Crystal record: ZrTi2Re8Al (P3m1)

This crystal was modelled from Ti3Mn8Al (P3m1; itself a constructed crystal) by replacing Mn by Re, then replacing 33.3% of the Ti by Zr in an ordered pattern.

How was it computed?
Structure relaxed by r2SCAN in the program VASP. Also run on that structure: the hybrid HSE06 (VASP). Relaxed separately: PBEsol (Quantum ESPRESSO).

Computing times, on virtual CPUs of a shared Intel Xeon server
Method | k-points | One run
r2SCAN (VASP) | 8×8×4 | not given
r2SCAN (GPAW) | 8×8×4 | 20 min on 8 CPUs
PBEsol (Quantum ESPRESSO) | 8×8×4 | not given
OFR2 (VASP) | 8×8×4 | not given
LAK (VASP) | 8×8×4 | not given
HSE06 (VASP) | 8×8×4 | not given
One run is the wall time to compute the 12-atom cell from scratch, at fixed geometry with those k-points, plus any analysis of its bands, orbitals and charges, which differs between methods. HSE06 (VASP) takes its exact exchange from every second k-point along each axis.

HSE06 tends to make a metal's bands too wide and its moments too large, so a GGA is often nearer to measurement. The density of states is a broadened average over interpolated bands, and can be 20% or more from the value at the Fermi level itself.

Where are the atoms?
The crystal is trigonal (P3m1). Its primitive cell in fractional coordinates:
a, b, c = 5.175, 5.175, 8.452 Å; α, β, γ = 90°, 90°, 120°
Al 0.3333 0.6667 0.8712
Zr 0 0 0.9991
Ti 0 0 0.3788
Ti 0.3333 0.6667 0.5123
Re 0.6667 0.3333 0.4357
Re 0.6667 0.3333 0.9393
Re 0.4933 0.5067 0.1931
Re 0.4933 0.9865 0.1931
Re 0.0135 0.5067 0.1931
Re 0.839 0.161 0.6861
Re 0.839 0.6781 0.6861
Re 0.3219 0.161 0.6861

What does the calculation predict?
Formation energy (eV/atom): r2SCAN gives −0.251, PBEsol gives −0.170
Volume per atom (Å³): r2SCAN gives 16.33, PBEsol gives 16.14
Density of states within 0.4 eV of E_F (states/eV per atom): r2SCAN gives 0.74, HSE06 gives 0.56, PBEsol gives 0.79

It has no band gap in r2SCAN, and the states at the Fermi level are mainly Re d and Ti d. It has none in HSE06 either.

What is known of its stability?
At 0 K, the machine-learned potential MACE-MPA-0 finds no imaginary vibration in a supercell of 48 atoms.